Relaxed structures: RbSrAs

In RbSrAs, every As atom was replaced by Sb or Bi. Each began in the structure of RbSrAs, and the atoms and the lattice relaxed within its symmetry.

RbSrAs (P4/nmm), relaxed in PBEsol (VASP):
{"group": "P4/nmm", "origin": 2, "cell": {"a": 5.398, "c": 7.926}, "sites": [["As", "2c", 0.25, 0.25, 0.1916], ["Rb", "2c", 0.25, 0.25, 0.6186], ["Sr", "2a", 0.25, 0.75, 0]]}

RbSrAs (P4/nmm), relaxed in r2SCAN (VASP):
{"group": "P4/nmm", "origin": 2, "cell": {"a": 5.454, "c": 8.01}, "sites": [["As", "2c", 0.25, 0.25, 0.1899], ["Rb", "2c", 0.25, 0.25, 0.6182], ["Sr", "2a", 0.25, 0.75, 0]]}

RbSrAs (P4/nmm), relaxed in WC (GPAW):
{"group": "P4/nmm", "origin": 2, "cell": {"a": 5.409, "c": 7.932}, "sites": [["As", "2c", 0.25, 0.25, 0.1908], ["Rb", "2c", 0.25, 0.25, 0.6178], ["Sr", "2a", 0.25, 0.75, 0]]}

RbSrAs (P4/nmm), relaxed in rSCAN (GPAW):
{"group": "P4/nmm", "origin": 2, "cell": {"a": 5.462, "c": 8.01}, "sites": [["As", "2c", 0.25, 0.25, 0.1893], ["Rb", "2c", 0.25, 0.25, 0.6177], ["Sr", "2a", 0.25, 0.75, 0]]}

RbSrSb (P4/nmm), relaxed in WC (GPAW):
{"group": "P4/nmm", "origin": 2, "cell": {"a": 5.598, "c": 8.507}, "sites": [["Rb", "2c", 0.25, 0.25, 0.6274], ["Sb", "2c", 0.25, 0.25, 0.203], ["Sr", "2a", 0.25, 0.75, 0]]}

RbSrSb (P4/nmm), relaxed in rSCAN (GPAW):
{"group": "P4/nmm", "origin": 2, "cell": {"a": 5.678, "c": 8.603}, "sites": [["Rb", "2c", 0.25, 0.25, 0.6271], ["Sb", "2c", 0.25, 0.25, 0.2009], ["Sr", "2a", 0.25, 0.75, 0]]}

RbSrBi (P4/nmm), relaxed in PBEsol (VASP):
{"group": "P4/nmm", "origin": 2, "cell": {"a": 5.666, "c": 8.675}, "sites": [["Bi", "2c", 0.25, 0.25, 0.2071], ["Rb", "2c", 0.25, 0.25, 0.6302], ["Sr", "2a", 0.25, 0.75, 0]]}

RbSrBi (P4/nmm), relaxed in r2SCAN (VASP):
{"group": "P4/nmm", "origin": 2, "cell": {"a": 5.741, "c": 8.761}, "sites": [["Bi", "2c", 0.25, 0.25, 0.2047], ["Rb", "2c", 0.25, 0.25, 0.6291], ["Sr", "2a", 0.25, 0.75, 0]]}

RbSrBi (P4/nmm), relaxed in WC (GPAW):
{"group": "P4/nmm", "origin": 2, "cell": {"a": 5.674, "c": 8.689}, "sites": [["Bi", "2c", 0.25, 0.25, 0.2064], ["Rb", "2c", 0.25, 0.25, 0.6293], ["Sr", "2a", 0.25, 0.75, 0]]}

RbSrBi (P4/nmm), relaxed in rSCAN (GPAW):
{"group": "P4/nmm", "origin": 2, "cell": {"a": 5.762, "c": 8.782}, "sites": [["Bi", "2c", 0.25, 0.25, 0.2038], ["Rb", "2c", 0.25, 0.25, 0.6286], ["Sr", "2a", 0.25, 0.75, 0]]}

RbSrSb (P4/nmm), held on the lattice of RbSrAs, relaxed in HSE06 (VASP):
{"group": "P4/nmm", "origin": 2, "cell": {"a": 5.463, "c": 8.011}, "sites": [["Rb", "2c", 0.25, 0.25, 0.6378], ["Sb", "2c", 0.25, 0.25, 0.213], ["Sr", "2a", 0.25, 0.75, 0]]}

RbSrSb (P4/nmm), held on the lattice of RbSrAs, relaxed in PBEsol (VASP):
{"group": "P4/nmm", "origin": 2, "cell": {"a": 5.398, "c": 7.926}, "sites": [["Rb", "2c", 0.25, 0.25, 0.6397], ["Sb", "2c", 0.25, 0.25, 0.2158], ["Sr", "2a", 0.25, 0.75, 0]]}

RbSrSb (P4/nmm), held on the lattice of RbSrAs, relaxed in r2SCAN (VASP):
{"group": "P4/nmm", "origin": 2, "cell": {"a": 5.454, "c": 8.01}, "sites": [["Rb", "2c", 0.25, 0.25, 0.6391], ["Sb", "2c", 0.25, 0.25, 0.214], ["Sr", "2a", 0.25, 0.75, 0]]}

RbSrSb (P4/nmm), held on the lattice of RbSrAs, relaxed in WC (GPAW):
{"group": "P4/nmm", "origin": 2, "cell": {"a": 5.409, "c": 7.932}, "sites": [["Rb", "2c", 0.25, 0.25, 0.6387], ["Sb", "2c", 0.25, 0.25, 0.2147], ["Sr", "2a", 0.25, 0.75, 0]]}

RbSrSb (P4/nmm), held on the lattice of RbSrAs, relaxed in rSCAN (GPAW):
{"group": "P4/nmm", "origin": 2, "cell": {"a": 5.462, "c": 8.011}, "sites": [["Rb", "2c", 0.25, 0.25, 0.6388], ["Sb", "2c", 0.25, 0.25, 0.2135], ["Sr", "2a", 0.25, 0.75, 0]]}
